Relaxed structures from a DFT study of these cases:
- an O vacancy with added 2 H near the interface of amorphous SiO2 on amorphous InGaZnO4
- an O vacancy near the interface of amorphous SiO2 on amorphous InGaZnO4

They can include metastable forms and reference structures, such as a clean host or a free molecule. Learned potentials proposed many of the starting structures, and made any amorphous part.

A periodic cell (Ga20H2In20O149Si35Zn20, charge +2), relaxed in HSE06:
246
Lattice="11 0 0 0 11 0 0 0 26.3236" pbc="T T T"
O 6.843 4.494 0.052
Si 9.266 10.051 0.096
O 4.635 10.273 0.091
O 7.573 9.936 0.192
O 9.725 0.512 0.445
O 6.642 1.849 0.417
Zn 8.778 2.102 0.543
O 4.583 3.736 0.536
Zn 0.407 5.767 0.485
O 1.531 7.438 0.553
Ga 6.192 0.105 0.69
O 2.053 2.424 0.673
O 1.995 10.341 0.809
In 5.37 5.768 0.898
O 9.515 5.987 1.012
O 6.639 7.41 1.107
O 9.952 9.015 1.173
Zn 2.985 3.808 1.849
In 8.595 7.554 1.874
Ga 0.883 8.755 1.863
In 1.815 0.96 2.148
O 1.035 4.678 2.109
O 9.078 3.093 2.187
O 5.964 10.776 2.472
O 4.305 5.4 2.666
Zn 4.518 9.394 2.715
Ga 10.683 3.579 2.842
O 2.627 8.462 2.891
O 10.93 7.524 3.098
O 0.655 10.28 3.15
O 6.005 2.869 3.206
O 3.135 2.501 3.313
O 3.404 10.93 3.34
O 0.543 2.066 3.487
Zn 7.836 2.422 3.46
Zn 0.797 5.907 3.668
Zn 3.659 6.978 3.671
O 8.083 8.501 3.668
Ga 5.518 4.522 3.802
Zn 7.316 10.263 3.819
In 4.947 1.237 3.909
O 6.973 5.627 3.994
O 8.484 0.772 4.235
Ga 2.154 9.861 4.186
O 5.069 8.225 4.282
O 10.31 4.61 4.41
In 10.552 0.603 4.666
In 9.876 8.171 4.76
O 2.354 6.095 4.856
Zn 6.797 7.404 4.921
Ga 2.359 2.19 4.977
O 6.06 10.948 5.244
In 8.379 4.893 5.364
O 1.645 0.511 5.453
O 4.74 4.606 5.483
O 7.267 3.118 5.688
O 4.08 1.889 5.752
O 2.516 9.017 5.769
O 10.281 9.873 5.78
O 8.614 6.894 5.898
Zn 5.041 9.336 5.965
O 1.788 3.568 6.094
O 9.995 1.992 6.179
Zn 10.859 3.74 6.152
O 0.115 7.251 6.244
Ga 1.899 7.363 6.188
Ga 3.11 4.884 6.319
In 7.816 1.035 6.39
Ga 5.701 3.607 6.738
O 6.35 8.125 6.922
O 9.43 4.769 7.311
In 2.023 10.504 7.306
Ga 4.377 1.031 7.355
O 2.848 6.389 7.389
Ga 9.859 6.651 7.508
Zn 10.516 9.376 7.625
O 4.233 10.211 7.562
O 5.933 1.907 7.66
O 6.555 4.977 7.746
Ga 7.593 9.36 7.676
O 3.869 3.903 7.878
Zn 10.248 1.951 8.112
O 2.728 1.247 8.219
O 0.001 0.197 8.335
O 9.116 8.258 8.326
O 8.347 2.226 8.444
Zn 5.925 6.878 8.419
O 1.371 8.91 8.465
Ga 2.374 2.986 8.585
Ga 7.949 4.057 8.597
O 0.566 3.32 8.762
O 0.256 6.295 8.826
In 2.28 7.028 9.319
H 10.784 10.981 9.281
Ga 6.594 1.604 9.438
O 4.351 7.717 9.44
O 6.917 9.339 9.448
Zn 4.797 4.183 9.728
Ga 10.799 4.759 9.663
In 4.801 9.671 9.746
O 5.057 0.701 9.964
O 6.577 3.395 9.976
O 8.954 4.838 9.968
H 8.655 1.022 10.277
O 3.17 3.014 10.305
O 6.39 6.334 10.404
Zn 1.128 9.559 10.357
O 3.538 5.6 10.511
O 7.808 0.794 10.681
In 8.53 9.232 10.742
O 10.393 10.419 10.707
O 2.936 10.132 10.925
In 3.305 1.143 11.161
Ga 7.966 5.859 11.207
O 1.549 7.865 11.194
O 0.594 4.943 11.328
Ga 4.809 6.757 11.287
O 9.805 2.433 11.438
Zn 2.459 4.322 11.539
O 9.071 7.287 11.594
Ga 10.708 0.885 11.925
In 7.797 2.759 11.865
O 1.386 1.578 12.059
O 4.835 8.459 12.084
O 5.826 2.411 12.366
In 0.307 6.808 12.472
Zn 10.678 3.773 12.61
O 7.594 4.708 12.585
O 7.655 9.446 12.631
In 2.84 8.876 12.875
O 4.607 5.685 13.054
O 3.721 1.136 13.22
O 10.023 10.943 13.371
O 2.509 4.16 13.47
O 2.262 6.84 13.511
Zn 8.596 7.913 13.531
Ga 5.867 9.179 13.526
Zn 8.03 0.142 13.602
Si 5.265 1.51 13.617
O 10.254 5.437 13.639
O 6.066 0.086 13.689
O 10.477 8.325 13.678
O 1.436 10.066 13.798
O 8.329 2.041 13.938
Si 3.2 5.586 13.946
In 6.008 4.265 13.956
In 2.003 2.075 14.089
O 10.927 2.625 14.137
Si 10.909 9.805 14.18
O 6.834 7.836 14.442
O 4.206 9.193 14.551
O 5.323 2.541 14.826
Si 9.528 2.488 14.966
Si 9.816 5.391 15.207
O 9.126 3.963 15.508
O 6.417 5.384 15.535
O 3.544 5.564 15.508
O 8.759 6.611 15.459
Si 7.124 6.776 15.674
O 10.355 9.947 15.696
O 2.166 2.008 16.048
O 0.126 5.588 16.107
Si 4.145 9.686 16.123
O 9.771 1.467 16.177
O 5.44 10.619 16.31
O 2.814 10.502 16.501
O 7.937 10.726 16.563
Si 9.538 10.946 16.679
O 4.462 3.7 17.115
Si 3.677 5.086 17.062
O 6.747 7.437 17.085
O 4.308 8.448 17.125
Si 2.539 0.965 17.192
Si 6.558 0.17 17.321
O 6.382 1.769 17.483
O 2.167 4.965 17.643
Si 0.634 5.474 17.632
Si 5.345 7.488 17.91
O 3.859 1.371 18.047
Si 5.019 2.494 18.009
O 4.556 6.092 17.973
O 10.022 10.698 18.18
O 1.347 0.866 18.267
O 0.556 6.966 18.259
O 10.646 4.494 18.459
O 6.457 10.505 18.787
Si 10.977 0.667 19.064
O 10.121 2.025 19.233
O 5.781 8.042 19.369
O 5.357 3.064 19.485
O 2.567 8.069 19.607
Si 10.353 3.532 19.727
Si 1.114 7.362 19.713
Si 5.857 9.568 19.949
O 3.1 4.03 20.439
O 4.321 9.897 20.351
O 0.28 0.021 20.498
O 0.13 8.389 20.477
O 9.085 4.046 20.615
O 1.276 6.006 20.565
O 0.637 3.486 20.694
Si 4.668 3.824 20.711
O 5.266 5.315 20.93
Si 3.294 8.774 20.877
Si 1.739 4.566 21.094
Si 0.584 9.691 21.342
O 6.696 9.746 21.305
O 2.149 9.527 21.728
O 3.989 7.597 21.761
O 4.866 2.965 22.065
Si 4.968 6.368 22.113
Si 8.758 3.934 22.193
O 7.46 3.028 22.464
O 6.404 6.969 22.496
O 1.877 4.71 22.691
O 10.793 9.774 22.727
O 8.847 8.021 22.844
Si 6.723 10.354 22.816
O 6.042 0.814 22.897
O 8.495 5.391 22.898
Si 6.06 2.41 22.988
O 10.066 3.375 22.958
O 8.302 10.588 23.134
Si 7.827 6.837 23.192
O 4.322 5.527 23.373
Si 9.397 9.445 23.412
Si 2.878 4.985 23.905
O 6.045 9.386 23.899
O 5.769 2.88 24.518
Si 10.473 3.399 24.519
O 0.633 2.307 24.776
O 2.903 3.59 24.753
O 2.322 6.223 24.816
O 7.581 6.841 24.814
O 9.646 9.377 25.002
O 2.854 0.821 25.101
O 10.802 4.889 25.123
O 2.764 9.001 25.076
O 9.05 3.14 25.297
Si 2.139 2.282 25.373
In 6.197 8.374 25.608
In 8.655 5.22 25.657
Si 2.72 7.503 25.727
Si 3.056 10.395 25.884
Si 5.902 3.176 26.09
O 4.282 7.248 26.196

A periodic cell (Ga20H2In20O149Si35Zn20, charge +1, net moment 1 μB), relaxed in HSE06:
246
Lattice="11 0 0 0 11 0 0 0 26.3236" pbc="T T T"
O 6.832 4.5 0.045
O 4.642 10.282 0.05
Si 9.255 10.048 0.092
O 7.563 9.943 0.175
O 9.714 0.514 0.416
O 6.636 1.852 0.405
O 4.572 3.738 0.527
Zn 0.405 5.764 0.492
O 1.521 7.444 0.542
Zn 8.768 2.103 0.564
Ga 6.185 0.11 0.684
O 2.052 2.426 0.664
O 2.005 10.354 0.796
In 5.363 5.773 0.91
O 9.515 5.985 1.012
O 6.648 7.404 1.099
O 9.938 9.017 1.172
Zn 2.972 3.815 1.856
In 8.601 7.543 1.899
Ga 0.872 8.747 1.876
In 1.812 0.962 2.146
O 1.026 4.678 2.105
O 9.055 3.097 2.198
O 5.955 10.77 2.459
O 4.288 5.394 2.663
Zn 4.515 9.386 2.729
Ga 10.668 3.58 2.844
O 2.606 8.457 2.889
O 10.903 7.514 3.091
O 0.649 10.277 3.139
O 5.993 2.872 3.191
O 3.12 2.494 3.305
O 3.401 10.923 3.332
O 0.524 2.059 3.468
Zn 7.827 2.441 3.509
Zn 0.783 5.903 3.681
Zn 3.641 6.973 3.674
O 8.073 8.5 3.679
Ga 5.514 4.524 3.801
Zn 7.304 10.262 3.817
In 4.941 1.237 3.902
O 6.97 5.631 3.99
O 8.476 0.764 4.231
Ga 2.144 9.866 4.188
O 5.056 8.212 4.274
O 10.307 4.612 4.411
In 10.543 0.605 4.666
In 9.869 8.167 4.772
O 2.342 6.096 4.86
Zn 6.786 7.403 4.93
Ga 2.357 2.192 4.979
O 6.035 10.935 5.225
O 1.642 0.509 5.44
In 8.373 4.895 5.373
O 4.737 4.605 5.48
O 4.078 1.891 5.746
O 7.265 3.102 5.668
O 2.526 9.018 5.767
O 10.297 9.869 5.778
O 8.609 6.897 5.918
Zn 5.014 9.331 5.958
O 1.783 3.569 6.088
O 9.988 1.99 6.18
Zn 10.853 3.739 6.16
Ga 1.898 7.367 6.198
Ga 3.107 4.882 6.323
O 0.112 7.252 6.257
In 7.815 1.009 6.397
Ga 5.702 3.6 6.731
O 6.343 8.133 6.909
O 9.425 4.764 7.32
In 2.016 10.508 7.306
Ga 4.373 1.037 7.353
O 2.853 6.389 7.392
Ga 9.852 6.651 7.524
Zn 10.521 9.369 7.627
O 4.232 10.216 7.563
O 5.933 1.905 7.659
O 6.562 4.973 7.732
Ga 7.581 9.382 7.656
O 3.87 3.898 7.877
Zn 10.24 1.95 8.117
O 2.726 1.251 8.215
O 10.997 0.195 8.327
Zn 5.923 6.872 8.401
O 9.104 8.276 8.35
O 8.338 2.22 8.457
O 1.377 8.905 8.464
Ga 2.371 2.988 8.593
Ga 7.952 4.057 8.598
O 0.561 3.317 8.765
O 0.242 6.3 8.843
In 2.283 7.023 9.326
H 10.792 10.98 9.276
Ga 6.599 1.61 9.442
O 4.362 7.716 9.441
O 6.912 9.391 9.425
Zn 4.792 4.182 9.723
Ga 10.802 4.753 9.673
In 4.8 9.683 9.728
O 5.058 0.717 9.97
O 6.574 3.407 9.98
O 8.956 4.817 9.986
H 8.651 1.008 10.319
O 3.169 3.014 10.312
O 6.42 6.367 10.403
Zn 1.141 9.56 10.352
O 3.556 5.599 10.521
O 7.795 0.822 10.725
In 8.554 9.183 10.682
O 10.406 10.425 10.698
O 2.947 10.135 10.931
In 3.316 1.145 11.173
Ga 7.978 5.858 11.213
O 1.559 7.871 11.207
O 0.605 4.941 11.337
Ga 4.826 6.77 11.269
O 9.822 2.436 11.446
Zn 2.47 4.326 11.547
O 9.108 7.27 11.597
Ga 10.726 0.882 11.91
In 7.808 2.786 11.854
O 1.4 1.581 12.076
O 4.84 8.456 12.093
O 5.835 2.436 12.391
In 0.303 6.808 12.468
Zn 10.696 3.766 12.618
O 7.598 4.722 12.6
O 7.656 9.432 12.58
In 2.842 8.87 12.87
O 4.61 5.686 13.07
O 3.737 1.138 13.237
O 10.041 10.942 13.366
Zn 8.046 0.147 13.492
O 2.517 4.158 13.483
O 2.258 6.838 13.527
Zn 8.604 7.932 13.508
Ga 5.881 9.182 13.511
Si 5.282 1.512 13.63
O 10.258 5.43 13.647
O 6.087 0.087 13.679
O 10.482 8.323 13.694
O 1.45 10.061 13.823
O 8.339 2.033 13.927
In 6.004 4.262 13.953
Si 3.202 5.588 13.952
In 2.011 2.074 14.095
O 10.936 2.627 14.158
Si 10.918 9.805 14.183
O 6.866 7.861 14.453
O 4.221 9.196 14.552
O 5.342 2.532 14.85
Si 9.526 2.48 14.962
Si 9.816 5.379 15.209
O 9.119 3.954 15.511
O 6.41 5.401 15.527
O 3.537 5.57 15.521
O 8.769 6.599 15.484
Si 7.137 6.782 15.672
O 10.359 9.949 15.7
O 2.173 2.009 16.059
O 0.131 5.565 16.109
Si 4.156 9.691 16.117
O 9.76 1.466 16.184
O 5.444 10.634 16.311
O 2.825 10.502 16.509
O 7.942 10.711 16.598
Si 9.54 10.943 16.68
O 4.468 3.708 17.124
Si 3.679 5.091 17.067
O 6.756 7.436 17.09
O 4.321 8.457 17.127
Si 2.552 0.965 17.196
Si 6.562 0.174 17.326
O 6.396 1.775 17.49
Si 0.636 5.466 17.632
O 2.172 4.966 17.66
Si 5.353 7.491 17.907
Si 5.03 2.498 18.008
O 4.556 6.099 17.979
O 3.872 1.373 18.05
O 10.043 10.692 18.178
O 1.368 0.865 18.283
O 0.55 6.962 18.254
O 10.65 4.489 18.466
O 6.44 10.516 18.794
Si 10.991 0.661 19.064
O 10.132 2.018 19.234
O 5.783 8.044 19.37
O 5.365 3.062 19.488
O 2.562 8.07 19.601
Si 10.356 3.525 19.729
Si 1.11 7.359 19.705
Si 5.852 9.569 19.95
O 3.098 4.022 20.436
O 4.316 9.892 20.358
O 0.284 0.015 20.501
O 0.126 8.383 20.474
O 9.082 4.031 20.61
O 1.278 6.004 20.555
O 0.636 3.485 20.702
Si 4.667 3.817 20.711
O 5.263 5.307 20.93
Si 3.29 8.766 20.875
Si 1.74 4.566 21.091
Si 0.581 9.683 21.343
O 6.697 9.751 21.301
O 2.144 9.515 21.73
O 3.982 7.585 21.753
O 4.859 2.955 22.062
Si 4.968 6.363 22.112
Si 8.751 3.93 22.189
O 7.451 3.024 22.457
O 6.402 6.97 22.481
O 1.88 4.722 22.685
O 10.79 9.766 22.727
O 8.843 8.02 22.833
Si 6.725 10.35 22.816
O 6.041 0.81 22.903
O 8.489 5.393 22.871
Si 6.054 2.407 22.99
O 10.054 3.372 22.961
O 8.304 10.588 23.127
Si 7.824 6.835 23.185
O 4.325 5.524 23.372
Si 9.392 9.44 23.412
Si 2.877 4.992 23.905
O 6.053 9.369 23.886
O 5.762 2.887 24.513
Si 10.465 3.401 24.523
O 2.898 3.594 24.743
O 0.63 2.312 24.766
O 2.322 6.234 24.805
O 7.578 6.835 24.802
O 9.638 9.366 24.999
O 2.85 0.828 25.079
O 10.798 4.894 25.115
O 2.76 9.007 25.065
O 9.048 3.141 25.306
Si 2.135 2.286 25.368
In 6.192 8.378 25.614
In 8.648 5.222 25.668
Si 2.714 7.512 25.725
Si 3.057 10.404 25.871
Si 5.893 3.181 26.088
O 4.275 7.254 26.195
